Relaxed point defects in Ag2CdSiS4 (Pc)

Each is one defect in a periodic cell, named by the atoms that it adds and removes. Nearby atoms may have rearranged, and its site needn't be the most stable one. Unless it was free, the lattice is the bulk crystal's, which may come from another functional.

One S vacancy (Ag12Cd6S23Si6, charge +2), relaxed in r2SCAN:
47
Lattice="-6.5923 6.8159 -0.0042 -6.6496 0 -7.9522 -6.535 -6.8159 7.9437" pbc="T T T"
S -12.134 5.517 -7.857
Cd -10.02 2.167 -6.11
S -12.514 2.307 -5.755
Ag -13.477 4.694 -5.846
S -5.852 -0.67 -4.018
Si -13.236 1.245 -4.044
Ag -9.927 -1.016 -3.906
S -8.815 1.324 -3.93
Ag -9.856 5.801 -3.872
Si -6.86 1.022 -3.427
S -12.59 2.167 -2.224
Cd -13.367 -2.044 -2.147
Ag -16.638 2.171 -2.075
S -5.91 2.297 -2.129
Cd -6.634 -2.221 -2.027
Cd -6.75 4.775 -2.016
Ag -10.159 2.106 -1.875
S -9.162 -2.257 -1.807
S -9.254 4.529 -1.761
S -15.708 0.665 -0.255
S -12.018 -1.453 -0.064
Si -9.895 -1.275 -0.058
S -9.13 0.715 -0.07
Si -16.537 -1.289 -0.03
Si -3.335 -1.278 0.011
S -5.462 -1.235 -0.015
S -2.492 0.693 0.017
Ag -13.112 0.851 -0.036
Ag -6.613 1.027 0.134
Cd -9.123 -4.618 1.67
S -15.852 -2.196 1.786
S -9.267 -2.158 1.794
S -9.285 4.584 1.797
Ag -13.512 -1.516 1.911
Cd -9.959 2.125 1.867
Ag -6.753 -2.111 1.998
S -12.528 2.212 2.097
S -12.368 -0.725 3.942
S -5.79 -0.723 3.864
Si -13.149 1.266 3.918
S -8.71 1.259 3.892
S -8.701 -5.538 3.952
Ag -9.825 -0.996 4.099
S -5.853 -4.468 5.615
Ag -9.942 -4.77 6.064
S -9.218 -2.329 6.176
Ag -6.606 -6.061 7.332

One S vacancy (Ag12Cd6S23Si6, charge -2), relaxed in r2SCAN:
47
Lattice="-6.5923 6.8159 -0.0042 -6.6496 0 -7.9522 -6.535 -6.8159 7.9437" pbc="T T T"
Cd -9.988 2.114 -5.881
Ag -13.504 4.683 -5.948
S -12.499 2.268 -5.732
S -5.959 -0.75 -3.973
Si -13.197 1.239 -3.981
Si -6.678 1.256 -3.93
Ag -10 5.973 -3.803
Ag -9.918 -0.913 -3.71
S -8.799 1.427 -3.734
Cd -13.347 -2.146 -2.176
S -12.314 2.12 -2.223
S -5.9 2.297 -2.219
Cd -6.783 4.745 -2.052
Ag -16.691 1.879 -2.038
S -9.161 -2.551 -1.896
Cd -6.607 -2.279 -1.931
S -9.297 4.66 -1.733
Ag -9.706 1.102 -1.098
Si -9.962 -1.229 -0.326
S -12.129 -1.627 -0.06
S -15.657 0.692 -0.057
Ag -13.169 -5.774 -0.021
Si -16.509 -1.258 -0.03
Si -3.371 -1.103 0.01
S -5.507 -0.95 -0.042
Ag -12.934 0.84 -0.016
S -2.542 0.883 0.001
Ag -7.198 1.733 -0.045
S -5.468 5.556 0.003
Cd -9.47 2.218 1.388
S -9.23 -2.122 1.585
Cd -9.945 -4.553 1.782
Ag -6.703 -2.253 1.823
S -15.904 -2.196 1.791
S -2.762 -1.966 1.853
Ag -13.425 -2.154 2.047
S -12.302 2.187 2.108
S -12.519 -4.61 2.221
S -8.691 -5.455 3.835
S -5.821 -0.77 3.837
Si -13.137 1.265 3.821
S -8.658 1.326 3.825
Ag -9.83 -0.939 3.871
S -12.423 -0.755 3.886
S -5.918 -4.611 5.644
Ag -9.964 -4.735 5.939
S -9.231 -2.226 6.111

One S vacancy (Ag12Cd6S23Si6, charge +1, atomic moments summing to 0.6 μB), relaxed in r2SCAN:
47
Lattice="-6.5923 6.8159 -0.0042 -6.6496 0 -7.9522 -6.535 -6.8159 7.9437" pbc="T T T"
S -12.136 5.544 -7.848
Cd -10.053 2.166 -6.078
Ag -13.47 4.688 -5.802
S -5.832 -0.637 -4.055
Si -13.248 1.238 -4.084
S -8.765 1.437 -3.981
Ag -9.891 -0.827 -3.793
Ag -9.92 5.822 -3.75
Si -6.996 0.818 -2.991
S -12.627 2.173 -2.258
S -5.757 2.419 -2.331
Cd -6.578 -2.174 -2.125
Cd -13.354 -2.028 -2.145
Ag -16.624 2.203 -2.113
Ag -10.183 2.021 -1.966
Cd -6.749 4.735 -1.994
S -9.148 -2.248 -1.785
S -9.246 4.485 -1.707
S -15.717 0.675 -0.272
Ag -6.587 1.072 -0.208
Ag -13.116 0.817 -0.074
S -12.02 -1.488 -0.036
Si -16.543 -1.282 -0.014
Si -9.892 -1.274 -0.043
Si -3.333 -1.293 0.042
S -5.461 -1.25 -0.008
S -9.176 0.728 -0.043
S -2.485 0.676 0.049
Cd -9.137 -4.629 1.667
S -15.88 -2.177 1.804
S -9.254 -2.17 1.801
S -2.704 -2.194 1.865
Ag -13.538 -1.532 1.935
Cd -9.95 2.171 1.882
Ag -6.734 -2.124 2.003
S -12.53 2.194 2.068
S -5.929 2.241 2.104
S -8.689 -5.555 3.937
S -5.777 -0.728 3.862
S -8.727 1.208 3.879
Si -13.142 1.263 3.897
S -12.374 -0.724 3.952
Ag -9.846 -1.048 4.114
S -5.848 -4.46 5.591
Ag -9.877 -4.807 6.084
S -9.197 -2.328 6.201
Ag -6.614 -6.058 7.303

One S vacancy (Ag12Cd6S23Si6, charge -1, atomic moments summing to 0.6 μB), relaxed in r2SCAN:
47
Lattice="-6.5923 6.8159 -0.0042 -6.6496 0 -7.9522 -6.535 -6.8159 7.9437" pbc="T T T"
Cd -10.022 2.166 -5.914
Ag -13.513 4.768 -5.934
S -5.927 -0.724 -3.992
Si -13.221 1.258 -4.007
Si -6.679 1.271 -3.936
Ag -9.934 -0.916 -3.818
S -8.817 1.402 -3.775
Ag -9.952 5.972 -3.79
S -12.358 2.147 -2.259
Cd -13.318 -2.136 -2.164
S -5.955 2.282 -2.19
Ag -16.667 1.937 -2.072
Cd -6.785 4.744 -2.054
Cd -6.605 -2.253 -1.998
S -9.181 -2.44 -1.882
S -9.308 4.599 -1.733
Ag -9.53 1.051 -1.191
Si -9.938 -1.237 -0.24
S -12.093 -1.444 -0.069
S -15.69 0.731 -0.071
Ag -13.182 -5.778 -0.017
Si -16.513 -1.239 -0.027
Si -3.375 -1.153 0
S -5.526 -1.006 -0.04
S -2.559 0.834 0.024
Ag -13.035 0.975 -0.032
S -5.47 5.559 -0.004
Ag -7.024 1.3 0.058
Cd -9.488 2.082 1.36
S -9.227 -2.096 1.634
Cd -9.956 -4.558 1.81
S -15.88 -2.168 1.792
S -2.764 -2.118 1.801
Ag -6.702 -2.254 1.877
Ag -13.39 -2.129 2.011
S -12.291 2.198 2.116
S -12.528 -4.582 2.217
S -5.898 2.298 2.188
S -5.833 -0.748 3.831
Si -13.136 1.284 3.837
S -8.691 1.323 3.783
S -8.692 -5.424 3.862
S -12.437 -0.741 3.892
Ag -9.868 -0.925 4.013
S -5.908 -4.593 5.664
Ag -10.011 -4.743 5.977
S -9.203 -2.241 6.144

One Ag vacancy (Ag11Cd6S24Si6, charge -1), relaxed in r2SCAN:
47
Lattice="-6.5923 6.8159 -0.0042 -6.6496 0 -7.9522 -6.535 -6.8159 7.9437" pbc="T T T"
Cd -9.934 2.077 -6.098
Ag -13.353 4.756 -6.001
S -5.859 -0.705 -4.016
Si -13.221 1.268 -4.041
S -8.762 1.3 -3.961
Si -6.615 1.302 -3.988
Ag -9.872 -1.001 -3.933
Ag -9.887 5.831 -3.94
S -12.559 2.243 -2.252
S -5.959 2.259 -2.176
Cd -13.285 -2.177 -2.111
Cd -6.678 -2.105 -2.075
Cd -6.639 4.766 -2.016
Ag -16.701 2.055 -1.937
Ag -10.073 2.134 -1.93
S -9.217 -2.288 -1.794
S -9.203 4.562 -1.793
S -15.697 0.709 -0.055
S -9.131 0.698 -0.053
Si -16.556 -1.256 -0.042
S -12.049 -1.316 -0.036
Si -9.917 -1.286 -0.033
S -5.44 -1.296 0.003
Si -3.297 -1.233 -0.026
S -18.652 -1.06 -0.025
S -2.404 0.674 -0.043
Ag -13.159 0.979 -0.038
Ag -6.564 1.01 0.033
S -9.253 -2.258 1.749
S -15.863 -2.237 1.736
S -9.219 4.582 1.753
Cd -10.031 -4.736 1.877
Cd -9.948 2.133 1.892
Ag -13.365 -2.18 2.009
Ag -6.76 -2.144 2.041
S -12.493 2.226 2.097
S -12.528 -4.594 2.173
S -5.855 2.273 2.169
S -8.716 -5.5 3.924
S -12.422 -0.722 3.863
S -5.793 -0.719 3.9
Si -13.167 1.285 3.906
S -8.707 1.276 3.942
Ag -9.871 -1.011 4.013
S -5.913 -4.602 5.683
Ag -9.986 -4.762 6.074
S -9.183 -2.269 6.154

One Cd vacancy (Ag12Cd5S24Si6, charge -2), relaxed in r2SCAN:
47
Lattice="-6.5923 6.8159 -0.0042 -6.6496 0 -7.9522 -6.535 -6.8159 7.9437" pbc="T T T"
Cd -9.95 2.134 -6.068
Ag -13.355 4.715 -5.955
Si -6.639 1.298 -4.078
S -5.871 -0.719 -4.036
S -8.795 1.243 -3.989
Si -13.236 1.26 -4.009
Ag -9.865 5.997 -3.979
Ag -9.925 -1.049 -3.92
S -12.571 2.235 -2.221
S -5.973 2.216 -2.236
Cd -6.701 -2.103 -2.084
Cd -6.644 4.689 -2.132
Cd -13.282 -2.135 -2.049
Ag -10.086 2.146 -1.962
S -9.228 -2.254 -1.78
Ag -16.634 2.055 -1.783
S -9.213 4.594 -1.84
Si -3.301 -1.252 -0.052
Si -16.464 -1.217 -0.058
S -9.135 0.736 -0.075
S -2.521 0.729 -0.091
S -5.44 5.516 -0.058
Si -9.898 -1.278 0.035
S -5.439 -1.301 0.004
S -12.047 -1.217 -0.019
Ag -6.581 1 -0.001
Ag -13.079 -5.761 0.09
S -15.805 0.739 0.134
Ag -13.312 1 0.102
S -9.313 -2.35 1.721
S -15.835 -2.239 1.736
S -9.208 4.59 1.724
Cd -9.923 2.1 1.916
Ag -13.317 -2.206 2.026
Ag -6.871 -2.145 2.009
S -12.378 -4.565 2.206
S -5.876 2.234 2.175
S -12.418 2.277 2.188
S -8.693 -5.403 3.718
Ag -9.792 -1.07 3.894
S -12.382 -0.693 3.881
S -5.83 -0.736 3.896
Si -13.223 1.283 3.937
S -8.716 1.296 4.001
S -5.877 -4.582 5.725
Ag -9.971 -4.804 5.806
S -9.168 -2.285 6.134

One Cd vacancy (Ag12Cd5S24Si6, charge -1, atomic moments summing to 0.8 μB), relaxed in r2SCAN:
47
Lattice="-6.5923 6.8159 -0.0042 -6.6496 0 -7.9522 -6.535 -6.8159 7.9437" pbc="T T T"
Cd -9.971 2.142 -6.067
Ag -13.333 4.709 -5.949
Si -6.62 1.285 -4.061
Ag -9.946 -1.018 -3.958
S -5.867 -0.733 -4.019
Si -13.232 1.242 -3.99
S -8.775 1.266 -4.001
Ag -9.88 6.034 -3.99
S -12.559 2.216 -2.205
S -5.948 2.212 -2.225
Cd -6.699 -2.119 -2.062
Cd -6.662 4.672 -2.115
Cd -13.261 -2.155 -2.025
Ag -10.064 2.115 -1.963
S -9.223 4.598 -1.858
S -9.239 -2.229 -1.8
Ag -16.61 2.078 -1.823
Si -3.299 -1.249 -0.066
S -9.131 0.738 -0.051
S -2.533 0.75 -0.113
S -5.448 5.522 -0.052
Si -9.912 -1.271 0.022
S -5.433 -1.293 0.007
Si -16.484 -1.241 -0.048
S -12.059 -1.186 -0.009
Ag -6.59 1.006 -0.007
S -15.839 0.756 0.122
Ag -13.377 1.035 0.119
Ag -13.127 -5.758 0.15
S -9.315 -2.362 1.698
S -15.82 -2.22 1.745
S -9.187 4.615 1.717
Cd -9.899 2.133 1.932
Ag -13.289 -2.247 2.014
Ag -6.878 -2.145 1.996
S -12.324 -4.584 2.225
S -5.885 2.219 2.189
S -12.408 2.273 2.182
S -8.674 -5.38 3.696
Ag -9.842 -1.1 3.859
S -5.848 -0.765 3.904
S -12.401 -0.719 3.882
Si -13.192 1.274 3.931
S -8.718 1.264 4.013
S -5.886 -4.611 5.745
Ag -9.943 -4.797 5.759
S -9.159 -2.254 6.132

One Si vacancy (Ag12Cd6S24Si5, charge -4), relaxed in r2SCAN:
47
Lattice="-6.5923 6.8159 -0.0042 -6.6496 0 -7.9522 -6.535 -6.8159 7.9437" pbc="T T T"
Cd -10.06 2.039 -5.9
Ag -13.357 4.744 -5.814
S -5.79 -0.662 -4.101
Si -13.301 1.234 -4.001
S -8.739 1.37 -4.02
Ag -9.908 -0.751 -3.804
Ag -9.991 5.747 -3.823
Cd -6.545 -2.019 -2.295
S -5.926 2.183 -2.295
Ag -10.213 2.074 -2.226
S -12.695 2.213 -2.199
Cd -13.289 -2.13 -1.997
Cd -6.562 4.475 -1.963
Ag -16.617 2.141 -1.867
S -9.168 -2.249 -1.787
Ag -3.567 2.062 -1.812
S -9.155 4.498 -1.725
S -9.11 0.741 -0.122
Ag -6.421 1.158 -0.146
Ag -13.11 -5.569 -0.04
Si -16.508 -1.265 -0.023
S -5.431 -1.303 -0.033
Si -3.29 -1.278 -0.02
S -11.998 -1.249 0.001
Si -9.861 -1.238 -0.045
S -18.62 -1.14 -0.016
S -15.664 0.703 -0.031
S -2.494 0.686 -0.008
Ag -13.136 1.008 0.053
S -15.823 -2.268 1.696
S -9.187 -2.22 1.733
Cd -9.862 2.148 1.824
S -9.233 4.602 1.795
Cd -10.123 -4.702 1.891
Ag -13.317 -2.275 2.043
Ag -6.706 -2.111 1.983
S -12.497 -4.577 2.084
S -12.43 2.248 2.149
S -6 2.184 2.174
S -8.711 -5.519 3.928
S -5.869 -0.757 3.948
S -12.475 -0.746 3.925
Si -13.198 1.244 3.89
Ag -9.95 -1.072 3.982
S -8.795 1.229 3.958
S -5.856 -4.548 5.625
S -9.16 -2.257 6.139

One Si vacancy (Ag12Cd6S24Si5, charge -3, atomic moments summing to 0.7 μB), relaxed in r2SCAN:
47
Lattice="-6.5923 6.8159 -0.0042 -6.6496 0 -7.9522 -6.535 -6.8159 7.9437" pbc="T T T"
Cd -10.042 2.046 -5.861
Ag -13.367 4.799 -5.792
S -5.816 -0.594 -4.063
Si -13.287 1.233 -4.016
S -8.662 1.392 -4.001
Ag -9.915 -0.69 -3.785
Ag -10.022 5.732 -3.844
Cd -6.552 -2.056 -2.306
Ag -10.164 2.037 -2.188
S -5.874 2.146 -2.19
S -12.654 2.201 -2.215
Cd -13.292 -2.12 -2.031
Cd -6.589 4.475 -2.027
Ag -16.625 2.144 -1.899
S -9.168 -2.247 -1.799
S -9.162 4.506 -1.736
S -5.43 -1.324 -0.054
S -9.116 0.738 -0.107
Ag -6.488 1.079 -0.059
Ag -13.093 -5.63 -0.028
Si -16.523 -1.265 -0.02
S -12.003 -1.253 -0.018
Si -9.862 -1.253 -0.048
Si -3.29 -1.274 -0.015
S -15.706 0.714 -0.032
S -2.517 0.706 0.009
Ag -13.168 1.001 0.033
S -5.462 5.617 -0.016
S -15.847 -2.252 1.719
S -9.197 -2.232 1.732
Cd -9.876 2.162 1.837
S -9.236 4.617 1.807
Cd -10.127 -4.704 1.913
Ag -13.347 -2.189 2
Ag -6.709 -2.131 1.965
S -12.52 -4.502 2.061
S -12.442 2.232 2.149
S -5.975 2.223 2.178
S -8.707 -5.553 3.909
S -12.451 -0.753 3.924
S -5.851 -0.756 3.916
Si -13.186 1.238 3.901
Ag -9.916 -1.066 3.979
S -8.778 1.234 3.951
S -5.876 -4.557 5.651
Ag -10.01 -4.788 6.032
S -9.169 -2.259 6.148

One interstitial S atom (Ag12Cd6S25Si6, charge -2), relaxed in r2SCAN:
49
Lattice="-6.5923 6.8159 -0.0042 -6.6496 0 -7.9522 -6.535 -6.8159 7.9437" pbc="T T T"
Cd -10.021 1.988 -6.047
Ag -13.443 4.629 -5.767
Ag -9.362 -1.298 -4.517
Ag -9.974 5.902 -4.176
Si -13.29 1.212 -4.015
S -8.752 1.235 -3.985
Si -6.648 1.256 -4.004
S -15.089 2.605 -4.018
S -5.907 -0.738 -3.936
S -11.641 -0.346 -3.762
Cd -13.238 -1.904 -2.425
S -12.555 2.239 -2.173
S -6.012 2.24 -2.21
Ag -16.667 2.023 -2.147
S -9.344 4.6 -2.088
Cd -6.843 -2.219 -1.952
Cd -6.815 4.664 -1.954
S -9.357 -2.159 -1.894
Ag -10.057 2.062 -1.913
Si -3.361 -1.313 -0.231
S -15.764 0.628 -0.203
Ag -13.166 -5.772 -0.085
Si -16.556 -1.359 -0.083
Si -10.016 -1.351 -0.07
S -12.17 -1.346 -0.081
S -2.534 0.662 -0.124
S -5.484 -1.264 0.006
S -9.258 0.661 0.037
Ag -13.151 1.019 0
Ag -6.716 0.99 0.036
S -5.513 5.528 0.044
S -9.158 4.279 1.25
S -9.22 -2.409 1.539
Cd -9.997 -4.745 1.7
S -15.863 -2.297 1.71
Ag -13.36 -2.154 1.96
S -5.85 2.195 2.125
S -12.506 -4.604 2.157
S -12.462 2.241 2.177
Cd -9.927 1.593 2.268
Ag -5.855 -2.029 2.486
S -7.929 -0.501 3.614
S -8.805 -5.448 3.876
Si -13.277 1.327 3.924
S -12.612 -0.721 3.956
Ag -10.234 -0.623 4.256
S -5.974 -4.492 5.677
Ag -10.079 -4.75 6.014
S -9.234 -2.361 6.158

One interstitial S atom (Ag12Cd6S25Si6, charge -1, atomic moments summing to 0.8 μB), loosely relaxed in r2SCAN:
49
Lattice="-6.5923 6.8159 -0.0042 -6.6496 0 -7.9522 -6.535 -6.8159 7.9437" pbc="T T T"
Cd -10.013 2.001 -6.044
Ag -13.399 4.661 -5.814
Ag -9.246 -1.468 -4.117
Ag -9.929 5.842 -4.099
S -5.872 -0.741 -3.964
S -8.767 1.155 -4.002
Si -6.658 1.244 -4.017
Si -13.245 1.265 -4.041
S -15.219 2.411 -4.007
S -11.613 -0.437 -3.895
Cd -13.191 -1.935 -2.367
S -12.521 2.239 -2.223
S -6.02 2.246 -2.238
Ag -16.741 1.834 -2.123
Cd -6.79 -2.191 -2.013
Ag -10.035 2.061 -1.962
S -9.296 4.572 -2
Cd -6.752 4.697 -2.033
S -9.307 -2.36 -1.682
Si -3.349 -1.272 -0.196
Ag -13.186 -5.796 -0.083
Si -16.549 -1.354 -0.068
S -12.184 -1.284 -0.088
S -15.778 0.643 -0.131
S -2.556 0.706 -0.141
Ag -13.206 1.046 -0.065
Si -10.044 -1.334 0.014
S -5.479 -1.283 -0.016
S -9.213 0.646 -0.011
Ag -6.661 0.99 -0.004
S -5.506 5.526 0.017
S -9.17 4.435 1.404
S -15.875 -2.3 1.727
Cd -10.015 -4.736 1.767
S -9.422 -2.316 1.75
Ag -13.375 -2.162 1.948
Cd -9.998 1.969 1.969
S -12.543 -4.61 2.144
S -5.862 2.216 2.103
S -12.552 2.275 2.124
Ag -6.111 -2.022 2.406
S -7.763 -0.511 3.631
S -8.805 -5.487 3.896
S -12.555 -0.696 3.885
Si -13.278 1.326 3.903
Ag -10.135 -0.665 4.073
S -5.981 -4.502 5.659
Ag -10.079 -4.671 5.989
S -9.204 -2.303 6.145

One interstitial Ag atom (Ag13Cd6S24Si6, charge +1), relaxed in r2SCAN:
49
Lattice="-6.5923 6.8159 -0.0042 -6.6496 0 -7.9522 -6.535 -6.8159 7.9437" pbc="T T T"
Cd -10.124 2.123 -6.022
Ag -13.439 4.685 -5.9
Si -13.259 1.346 -4.184
S -5.888 -0.675 -4.072
S -8.825 1.284 -3.999
Si -6.696 1.291 -4.026
Ag -9.934 -1.006 -3.874
Ag -9.943 5.886 -3.865
S -12.374 2.539 -2.643
S -6.025 2.258 -2.243
Cd -13.403 -2.144 -2.148
Cd -6.755 -1.947 -2.058
Cd -6.699 4.715 -2.029
Ag -16.657 2.111 -1.88
Ag -9.86 2.191 -1.851
Ag -3.574 2.093 -1.849
S -9.229 4.622 -1.757
S -9.245 -2.265 -1.733
Ag -12.136 0.618 -1.266
Ag -6.645 0.905 -0.158
S -12.086 -1.433 0.048
Si -16.578 -1.269 0.035
S -5.487 -1.343 0.036
Si -3.353 -1.25 0.029
S -15.771 0.709 0.023
S -9.204 0.688 0.041
S -2.589 0.732 0.009
S -5.513 5.578 0.032
Ag -13.251 -5.786 0.096
Si -9.92 -1.319 0.059
Ag -13.544 0.515 1.099
S -15.942 -2.233 1.832
S -9.278 4.606 1.81
S -9.279 -2.249 1.853
S -6.02 2.215 1.925
Cd -10.008 -4.707 2
Cd -9.952 2.159 1.981
Ag -6.81 -2.081 2.067
S -12.532 -4.505 2.18
Ag -13.494 -2.141 2.243
S -12.47 2.345 2.372
S -5.83 -0.656 3.906
S -12.409 -0.67 3.973
S -8.721 1.298 4.006
S -8.728 -5.476 4.07
Ag -9.86 -0.975 4.096
Si -13.187 1.32 4.1
S -5.909 -4.548 5.882
S -9.245 -2.271 6.219

One interstitial Cd atom (Ag12Cd7S24Si6, charge +2), loosely relaxed in r2SCAN:
49
Lattice="-6.5923 6.8159 -0.0042 -6.6496 0 -7.9522 -6.535 -6.8159 7.9437" pbc="T T T"
Cd -10.104 2.135 -6.026
Ag -13.447 4.697 -5.903
Si -13.273 1.36 -4.173
S -5.888 -0.666 -4.081
S -12.467 -0.648 -4.045
S -8.827 1.308 -3.991
Si -6.701 1.298 -4.003
Ag -9.917 -0.979 -3.823
Ag -9.975 5.92 -3.767
S -12.48 2.503 -2.545
Cd -13.461 -2.194 -2.228
S -6.021 2.256 -2.223
Cd -6.73 -1.889 -2.043
Ag -16.626 2.149 -1.966
Cd -6.705 4.698 -2.002
Ag -3.578 2.054 -1.862
Ag -9.972 2.223 -1.906
S -9.221 -2.26 -1.712
S -9.227 4.618 -1.724
Ag -12.079 0.416 -1.434
Ag -6.648 0.927 -0.122
S -12.069 -1.506 0.049
Si -16.587 -1.281 0.042
S -15.796 0.74 0.017
S -9.22 0.709 -0.016
S -2.577 0.743 0.008
S -5.511 5.609 0.037
Ag -13.253 -5.769 0.119
Si -9.879 -1.308 0.077
S -5.483 -1.32 0.062
Si -3.348 -1.236 0.054
Cd -13.502 0.486 1
S -15.942 -2.195 1.853
S -9.245 -2.229 1.872
S -2.693 -2.179 1.853
Cd -9.883 2.189 1.928
Cd -10.046 -4.654 2.03
S -6.004 2.241 1.959
Ag -6.773 -2.114 2.075
S -12.547 -4.49 2.196
Ag -13.512 -2.137 2.244
S -12.455 2.289 2.342
S -8.711 -5.479 4.04
S -12.414 -0.692 3.969
S -8.739 1.265 3.967
Ag -9.869 -0.999 4.103
Si -13.177 1.295 4.118
S -5.887 -4.557 5.874
S -9.269 -2.283 6.227

One interstitial Cd atom (Ag12Cd7S24Si6, charge +1, atomic moments summing to 0.6 μB), loosely relaxed in r2SCAN:
49
Lattice="-6.5923 6.8159 -0.0042 -6.6496 0 -7.9522 -6.535 -6.8159 7.9437" pbc="T T T"
Cd -10.098 2.152 -6.042
Ag -13.484 4.696 -5.854
Si -13.243 1.365 -4.158
S -5.858 -0.632 -4.103
S -12.421 -0.62 -4.015
S -8.83 1.317 -3.997
Si -6.702 1.319 -4.012
Ag -9.876 -0.997 -3.818
Ag -9.915 5.866 -3.838
S -12.433 2.498 -2.54
Cd -13.471 -2.152 -2.199
S -6.026 2.261 -2.223
Cd -6.636 -1.895 -2.072
Ag -16.678 2.189 -2.023
Cd -6.74 4.706 -2.033
Ag -9.951 2.149 -1.857
S -9.103 -2.284 -1.756
Ag -3.572 2.079 -1.843
S -9.258 4.589 -1.733
Ag -12.136 0.423 -1.321
Ag -6.644 0.934 -0.114
S -11.952 -1.665 -0.013
Si -9.831 -1.393 0.039
Si -16.666 -1.247 0.034
Si -3.349 -1.249 0.049
S -9.193 0.651 0.007
S -2.569 0.725 0.01
S -16.006 0.793 -0.026
Ag -13.225 -5.772 0.117
S -5.48 -1.311 0.072
S -5.594 5.543 0.051
Cd -13.614 0.517 1.007
S -15.954 -2.186 1.815
S -9.303 4.599 1.835
S -9.191 -2.251 1.87
Cd -9.929 2.131 1.935
Cd -10.058 -4.649 2.046
S -5.996 2.25 1.967
Ag -13.468 -2.066 2.146
Ag -6.741 -2.068 2.127
S -12.567 -4.455 2.2
S -12.439 2.374 2.418
S -12.414 -0.672 3.996
S -8.711 1.268 3.967
S -8.722 -5.485 4.058
Ag -9.871 -0.993 4.085
Si -13.179 1.321 4.124
S -5.936 -4.537 5.898
S -9.299 -2.257 6.235

One interstitial Si atom (Ag12Cd6S24Si7, charge +4), loosely relaxed in r2SCAN:
49
Lattice="-6.5923 6.8159 -0.0042 -6.6496 0 -7.9522 -6.535 -6.8159 7.9437" pbc="T T T"
S -12.136 5.677 -7.85
Cd -10.093 2.233 -5.942
Ag -13.41 4.74 -5.823
S -5.812 -0.463 -4.149
Si -13.219 1.351 -3.984
Ag -9.647 -0.976 -3.887
S -8.761 1.435 -3.93
S -12.272 -0.572 -3.754
Si -6.676 1.44 -3.838
Ag -9.924 5.918 -3.798
Cd -13.547 -2.215 -2.438
S -12.599 2.43 -2.25
Cd -6.621 -1.897 -2.15
Ag -16.564 2.147 -2.077
S -5.913 2.287 -2.083
Ag -3.511 1.758 -1.983
Ag -10.148 2.233 -1.916
S -9.233 4.634 -1.752
Cd -6.737 4.636 -1.821
S -9.186 -2.277 -1.71
S -15.686 0.668 -0.223
Ag -13.177 1.096 -0.213
Si -9.86 -1.177 -0.067
S -9.12 0.766 -0.12
S -5.45 -1.249 0.026
Si -3.315 -1.215 0.039
Si -16.546 -1.261 0.072
S -2.538 0.782 0.091
Ag -6.58 0.999 0.118
S -12.085 -1.283 0.199
Ag -14.071 -3.373 0.511
Cd -9.742 -4.878 1.781
Cd -9.836 2.192 1.837
S -9.233 4.635 1.816
S -15.81 -2.11 1.876
S -9.516 -2.14 1.916
S -12.436 2.219 1.948
Si -11.68 -2.051 2.172
S -5.936 2.31 2.182
S -12.289 -4.164 2.258
Ag -5.94 -2.128 2.34
Si -13.109 1.3 3.705
S -8.614 -5.496 3.912
S -12.312 -0.877 3.874
S -8.693 1.228 3.868
Ag -9.731 -0.838 4.643
S -5.772 -4.58 5.484
S -9.246 -2.523 6.375
Ag -6.684 -5.896 7.376

One interstitial Si atom (Ag12Cd6S24Si7, charge +3, atomic moments summing to 0.7 μB), loosely relaxed in r2SCAN:
49
Lattice="-6.5923 6.8159 -0.0042 -6.6496 0 -7.9522 -6.535 -6.8159 7.9437" pbc="T T T"
Cd -10.078 2.004 -6.044
Ag -13.311 4.676 -5.928
Ag -9.817 -1.064 -4.038
S -5.863 -0.85 -3.961
Si -6.64 1.106 -4.02
S -8.755 1.262 -4.001
Si -13.211 1.372 -3.979
Ag -9.934 5.912 -3.795
S -12.372 -0.576 -3.714
S -5.915 2.251 -2.376
S -12.479 2.408 -2.26
Cd -6.684 4.649 -2.155
Cd -13.409 -2.127 -2.059
Ag -10.017 2.145 -1.954
Cd -6.734 -2.048 -1.935
Ag -16.65 2.105 -1.948
S -9.283 -2.256 -1.76
S -9.178 4.566 -1.82
Ag -13.207 -5.922 -0.288
Si -3.263 -1.233 -0.061
Si -9.893 -1.099 -0.13
S -15.725 0.649 -0.127
S -8.969 0.766 -0.094
S -2.508 0.755 -0.08
Ag -6.417 1.117 -0.117
Ag -13.315 1.433 -0.123
S -5.495 5.472 -0.079
Si -16.561 -1.315 -0.012
S -5.399 -1.205 0.036
S -12.07 -0.848 -0.028
S -9.143 4.621 1.704
S -9.768 -2.124 1.836
Cd -9.846 2.191 1.798
Cd -9.834 -4.808 1.854
Ag -13.892 -3.187 1.858
S -16.046 -2.19 1.874
S -12.385 -5.032 2.028
Si -11.946 -1.748 1.956
S -5.9 2.223 2.148
S -12.431 2.35 2.055
Ag -5.843 -2.019 2.339
Si -13.118 1.428 3.827
S -8.626 -5.518 3.908
S -12.163 -0.581 3.854
S -8.688 1.448 3.919
Ag -9.669 -0.656 4.658
S -5.853 -4.513 5.649
Ag -10.049 -4.887 5.919
S -9.199 -2.438 6.271
